Relaxed structures from a DFT study of Mg on Si's site next to a vacancy of C in SiC (P63mc); 4H polytype, on the hexagonal site of Si and the quasi-cubic site of C

They can include metastable forms, forms that only their symmetry keeps from distorting, and reference structures, such as a clean host or a free molecule. Many lattices were held, and may come from another functional. Learned potentials proposed many of the starting structures, and made any amorphous part.

A supercell with the defect (79 C, 1 Mg and 79 Si atoms, charge +1, net moment 1 μB), relaxed in HSE06:
159
Lattice="-6.1558 10.6622 0 7.6948 -2.6655 -10.0772 -12.3116 -5.3311 0" pbc="T T T"
Si -3.063 -0.007 -10.071
Si -7.682 2.667 -10.062
Si -1.532 2.653 -10.071
Si -0.003 5.329 -10.075
Si -4.636 2.666 -10.04
C -6.153 -5.329 -8.187
C -3.074 -5.331 -8.188
C -7.693 -2.659 -8.19
C -4.614 -2.664 -8.187
C -1.537 -2.666 -8.189
C 1.539 -2.669 -8.192
C 4.616 -2.666 -8.185
C -9.24 0.002 -8.192
C -6.148 0.008 -8.195
C -3.075 0.001 -8.186
C -0.001 0.001 -8.191
C 3.079 0.003 -8.186
C -10.775 2.664 -8.185
C -7.708 2.657 -8.167
C -4.598 2.658 -8.159
C -1.538 2.665 -8.186
C 1.538 2.667 -8.19
C -6.154 5.338 -8.176
C -3.079 5.329 -8.191
C -0.002 5.331 -8.187
Si -4.608 -6.223 -7.583
Si -3.073 -3.554 -7.563
Si -0.001 -3.556 -7.556
Si -6.156 -3.545 -7.578
Si -7.695 -0.874 -7.57
Si -4.617 -0.885 -7.559
Si -1.538 -0.892 -7.56
Si 1.533 -0.893 -7.574
Si 4.616 -0.889 -7.58
Si -9.236 1.774 -7.552
Si -6.156 1.782 -7.552
Si 0.002 1.776 -7.558
Si 3.076 1.785 -7.565
Si -7.689 4.438 -7.559
Si -4.619 4.442 -7.552
Si -1.541 4.442 -7.558
Si 1.538 4.443 -7.559
Si -3.082 7.107 -7.561
Si -0.002 7.106 -7.561
Si -3.071 1.773 -7.542
C -3.077 -3.554 -5.665
C -9.234 -3.544 -5.673
C -6.157 -3.545 -5.656
C -10.774 -0.887 -5.663
C -7.694 -0.867 -5.694
C -4.62 -0.888 -5.663
C -1.543 -0.89 -5.664
C 1.524 -0.896 -5.679
C -12.314 1.779 -5.662
C -9.238 1.778 -5.658
C -6.153 1.781 -5.659
C -3.074 1.774 -5.651
C -0.001 1.778 -5.663
C -10.76 4.438 -5.659
C -7.693 4.442 -5.66
C -4.614 4.446 -5.657
C -1.541 4.443 -5.662
C -6.157 7.109 -5.659
C -3.078 7.112 -5.662
C -7.695 -6.217 -5.649
Si -6.137 -5.329 -5.195
Si 3.059 0.017 -5.081
Si -9.215 5.338 -5.05
Si -4.608 -2.659 -5.049
Si -1.536 -2.663 -5.041
Si -7.706 -2.628 -5.041
Si -9.232 0.002 -5.041
Si -6.158 0.007 -5.04
Si -3.079 -0.001 -5.037
Si -0.008 0.004 -5.042
Si -10.77 2.652 -5.048
Si -7.692 2.665 -5.04
Si -4.613 2.668 -5.037
Si -1.538 2.666 -5.035
Si 1.536 2.669 -5.039
Si -6.152 5.332 -5.04
Si -3.076 5.333 -5.039
Si 0 5.328 -5.041
Si -4.62 7.996 -5.041
Si -1.538 7.989 -5.044
C -9.427 -5.443 -3.232
C -10.774 -2.661 -3.15
C -4.636 -2.682 -3.158
C -7.694 -2.545 -3.22
C -12.312 0.005 -3.15
C -9.24 0.015 -3.151
C -6.144 0.016 -3.151
C -0.022 -0.003 -3.152
C -13.845 2.69 -3.153
C -10.762 2.677 -3.159
C -7.69 2.665 -3.15
C -9.23 5.318 -3.159
C -4.632 7.981 -3.151
C -3.088 -0.008 -3.148
C -4.61 2.674 -3.147
C -1.539 2.667 -3.145
C -6.158 5.326 -3.149
C -3.075 5.342 -3.148
C -7.7 7.992 -3.149
Mg -7.531 -4.517 -2.569
Si -10.802 -4.425 -2.505
Si -12.309 -1.777 -2.518
Si -9.217 -1.781 -2.529
Si -6.182 -1.763 -2.531
Si -3.075 -1.777 -2.514
Si -13.843 0.882 -2.511
Si -10.77 0.877 -2.513
Si -7.692 0.887 -2.521
Si -4.616 0.897 -2.519
Si -1.551 0.889 -2.516
Si -15.405 3.526 -2.497
Si -12.283 3.473 -2.487
Si -9.215 3.544 -2.513
Si -6.15 3.551 -2.518
Si -3.073 3.558 -2.518
Si -7.679 6.223 -2.513
Si -4.618 6.209 -2.514
Si -10.672 6.251 -2.487
Si -6.162 8.886 -2.517
C -10.771 -4.446 -0.618
C -12.308 -1.776 -0.621
C -9.227 -1.783 -0.628
C -6.161 -1.782 -0.632
C -13.846 0.891 -0.623
C -10.768 0.888 -0.622
C -7.693 0.886 -0.625
C -4.616 0.888 -0.622
C -1.54 0.887 -0.621
C -15.393 3.549 -0.617
C -12.301 3.559 -0.622
C -9.228 3.55 -0.624
C -6.153 3.552 -0.622
C -3.074 3.556 -0.622
C -10.779 6.207 -0.626
C -7.696 6.217 -0.623
C -4.618 6.218 -0.621
C -9.237 8.881 -0.622
C -6.159 8.884 -0.623
C -13.844 6.19 -0.488
Si -10.764 -2.667 -0.007
Si -7.696 -2.693 0
Si -12.308 -0.001 -0.002
Si -9.227 -0.011 -0.005
Si -6.158 -0.008 -0.007
Si -3.081 0 -0.004
Si -13.857 2.665 0
Si -7.689 2.658 -0.003
Si -4.615 2.664 -0.005
Si -1.537 2.665 -0.009
Si -6.155 5.327 0
Si -3.078 5.331 -0.003
Si -10.786 8.005 -0.004
Si -4.624 7.994 0.001
Si -6.155 10.66 -0.002
